Relaxed crystal structures

AuVO4 (Imma), relaxed in r2SCAN:
{"group": "Imma", "cell": {"a": 6.626, "b": 6.756, "c": 6.706}, "sites": [["Au", "4e", 0, 0.25, 0.0626], ["V", "4e", 0, 0.25, 0.6164], ["O", "8h", 0, 0.0512, 0.7812], ["O", "8i", 0.2002, 0.25, 0.4557]]}
